Relaxed structures from a DFT study of the aqueous equilibrium [MoO2(C4H5O6)(OH)(H2O)] ⇌ [MoO2(C4H4O6)(OH)(H2O)]⁻ + H⁺; ligand, in any protonation state: L-tartrate

They can include metastable forms and fragments. Learned potentials proposed many of the starting structures.

A dissolved species with 12 outer waters (4 C, 31 H, 1 Mo and 22 O atoms, charge -1, singlet), relaxed in B3LYP-D4 in a continuum of water:
58
pbc="F F F"
Mo 0.723 -0.129 -1.922
O 1.664 0.091 0.103
C 1.057 -0.457 1.08
O 1.4 -0.398 2.276
C -0.182 -1.257 0.674
O -0.529 -0.944 -0.637
C -1.343 -1.084 1.682
O -0.955 -1.589 2.949
C -1.876 0.345 1.837
O -2.124 1.093 0.903
O -2.104 0.729 3.077
H 0.103 -2.324 0.749
H -2.195 -1.683 1.321
O 1.981 1.249 -2.367
O -0.327 1.833 -1.031
O -0.452 -0.044 -3.175
O 1.69 -1.476 -2.324
H -0.041 -1.257 3.115
H -0.955 1.584 -0.319
H -1.839 0.006 3.688
H 2.014 2.081 -1.826
H 0.35 2.437 -0.643
O -2.92 -1.967 -1.587
H -2.026 -1.68 -1.296
H -3.455 -1.148 -1.473
O 1.862 3.352 -0.656
H 1.87 4.272 -0.959
H 2.584 3.267 0.031
O -1.589 3.666 -2.713
H -2.122 4.247 -2.15
H -1.125 3.064 -2.086
O -2.871 1.346 -3.569
H -2.062 0.794 -3.509
H -2.537 2.249 -3.364
O -0.7 -4.348 3.225
H 0.19 -4.482 3.586
H -0.794 -3.371 3.145
O 3.797 2.962 1.146
H 4.16 2.118 0.783
H 3.31 2.675 1.956
O -4.077 0.546 -1.226
H -3.673 0.894 -2.061
H -3.446 0.79 -0.525
O 2.391 1.968 3.317
H 2.054 1.122 2.941
H 1.596 2.485 3.518
O 4.444 0.455 0.156
H 4.64 0.496 -0.807
H 3.481 0.266 0.184
O -0.993 -5.1 0.608
H -1.025 -6.067 0.555
H -0.83 -4.899 1.563
O -3.522 -3.906 0.301
H -3.352 -3.2 -0.366
H -2.654 -4.355 0.398
O 4.608 0.553 -2.636
H 5.073 1.317 -3.008
H 3.654 0.813 -2.632

A dissolved species with 12 outer waters (4 C, 31 H, 1 Mo and 22 O atoms, charge -1, singlet), relaxed in B3LYP-D4 in a continuum of water:
58
pbc="F F F"
Mo 1.714 0.644 -0.563
O 2.23 0.036 1.513
C 1.561 -0.937 1.998
O 1.721 -1.433 3.13
C 0.53 -1.522 1.033
O 0.341 -0.647 -0.034
C -0.799 -1.896 1.692
O -0.622 -2.946 2.632
C -1.543 -0.729 2.354
O -1.037 0.365 2.574
O -2.78 -0.978 2.716
H 0.966 -2.476 0.674
H -1.455 -2.274 0.899
O 2.911 2.066 -0.225
O 0.354 1.992 0.84
O 0.779 1.234 -1.893
O 2.835 -0.466 -1.255
H 0.149 -2.707 3.186
H -0.12 1.416 1.478
H -3.134 -1.889 2.413
H 2.592 2.948 0.12
H -0.353 2.515 0.384
O 1.451 -3.014 -1.955
H 1.603 -3.047 -2.912
H 1.88 -2.184 -1.673
O 1.212 3.47 -3.442
H 1.061 2.627 -2.959
H 0.618 3.428 -4.207
O 2.789 -0.459 -4.115
H 1.986 0.053 -4.295
H 2.841 -0.481 -3.139
O -1.292 -3.477 -1.448
H -0.35 -3.236 -1.585
H -1.78 -2.626 -1.363
O -1.875 -4.857 0.871
H -1.623 -4.4 0.028
H -1.227 -4.534 1.524
O -2.865 -1.193 -1.089
H -2.557 -0.303 -1.396
H -3.716 -1.327 -1.532
O -1.562 3.497 -0.387
H -2.139 3.969 0.232
H -0.98 4.184 -0.797
O 0.352 5.112 -1.47
H 0.663 4.598 -2.261
H 0.219 6.023 -1.771
O 1.984 4.437 0.657
H 1.339 4.012 1.246
H 1.436 4.757 -0.099
O 3.638 -0.231 4.72
H 3.629 -0.727 5.552
H 2.955 -0.669 4.159
O -1.986 1.24 -2.005
H -2.059 2.024 -1.421
H -1.013 1.139 -2.088
O -3.815 -3.23 1.955
H -4.487 -3.041 1.282
H -3.169 -3.844 1.517

A dissolved species with 12 outer waters (4 C, 29 H, 1 Mo and 21 O atoms, charge -1, singlet), relaxed in B3LYP-D4 in a continuum of water:
55
pbc="F F F"
Mo -0.395 -0.321 1.773
O -1.022 0.357 -0.206
C -1.312 -0.527 -1.09
O -1.798 -0.274 -2.2
C -1.024 -1.962 -0.63
O -0.563 -1.931 0.688
C -0.002 -2.663 -1.537
O 1.273 -2.057 -1.538
C 0.12 -4.137 -1.133
O -0.837 -4.889 -1.076
O 1.345 -4.552 -0.862
H -1.973 -2.523 -0.701
H -0.396 -2.659 -2.567
O 0.05 1.555 1.9
O 0.7 -0.951 2.94
O -1.922 -0.31 2.536
H 1.452 -1.526 -0.72
H 1.956 -3.79 -0.983
H -0.428 2.202 1.308
O 1.177 1.917 -1.188
H 0.261 1.703 -0.922
H 1.398 2.711 -0.677
O 0.22 2.826 -3.711
H 0.71 2.586 -2.897
H 0.037 1.949 -4.128
O -2.105 2.625 -2.127
H -2.116 1.645 -2.137
H -1.351 2.84 -2.721
O 2.09 -0.91 -3.901
H 1.845 -1.304 -3.032
H 2.724 -0.209 -3.687
O -0.511 2.476 4.405
H -0.009 3.286 4.578
H -0.253 2.193 3.492
O -0.326 0.248 -4.584
H 0.545 -0.175 -4.392
H -0.877 0.016 -3.811
O -0.468 -7.562 -0.248
H -0.558 -6.629 -0.537
H 0.485 -7.685 -0.128
O 2.803 1.644 2.38
H 1.841 1.746 2.205
H 3.221 2.37 1.894
O -3.266 2.741 4.1
H -3.528 3.61 4.437
H -2.292 2.703 4.24
O -1.319 3.359 0.437
H -0.837 4.192 0.329
H -1.587 3.096 -0.48
O 1.732 -0.237 0.406
H 2.434 0.003 1.037
H 1.668 0.544 -0.198
O 0.383 0.081 5.604
H 0.535 -0.402 4.769
H 0.073 0.959 5.295

A dissolved species with 12 outer waters (4 C, 29 H, 1 Mo and 21 O atoms, charge -1, singlet), relaxed in B3LYP-D4 in a continuum of water:
55
pbc="F F F"
Mo 0.792 0.533 1.167
O 0.033 1.093 -0.828
C -0.744 0.265 -1.405
O -1.374 0.505 -2.453
C -0.898 -1.06 -0.654
O -0.008 -1.06 0.427
C -0.667 -2.282 -1.542
O 0.587 -2.261 -2.18
C -0.954 -3.57 -0.743
O -1.703 -3.575 0.223
O -0.406 -4.694 -1.157
H -1.942 -1.09 -0.3
H -1.435 -2.264 -2.334
O 0.717 2.402 1.383
O 2.411 0.322 0.582
O 0.875 0.021 2.821
H 1.336 -2.234 -1.525
H 0.112 -4.644 -2.022
H 0.468 3.043 0.636
O -0.048 1.214 5.178
H 0.353 0.756 4.408
H 0.701 1.61 5.65
O 2.759 -2.187 -0.588
H 3.55 -2.196 -1.148
H 2.748 -1.296 -0.174
O 4.023 2.368 -0.325
H 3.471 1.614 -0.016
H 4.762 1.959 -0.8
O -1.267 2.938 3.346
H -0.511 2.982 2.724
H -0.9 2.429 4.105
O -2.532 -1.663 2.307
H -2.336 -2.251 1.553
H -1.84 -1.898 2.97
O 2.549 4.126 -1.813
H 2.415 3.736 -2.69
H 3.096 3.463 -1.32
O -1.743 3.288 -2.326
H -1.598 2.326 -2.479
H -1.601 3.705 -3.189
O -0.384 -2.185 3.969
H -0.516 -1.982 4.907
H 0.133 -1.426 3.62
O 0.155 4.168 -0.463
H 0.999 4.19 -0.978
H -0.521 3.85 -1.106
O 0.939 -4.619 -3.429
H 0.938 -3.641 -3.327
H 0.371 -4.803 -4.194
O -1.556 0.813 1.563
H -1.688 1.488 2.266
H -1.965 -0.033 1.878
O -3.669 -0.897 -3.148
H -3.656 -0.956 -4.114
H -2.829 -0.438 -2.916
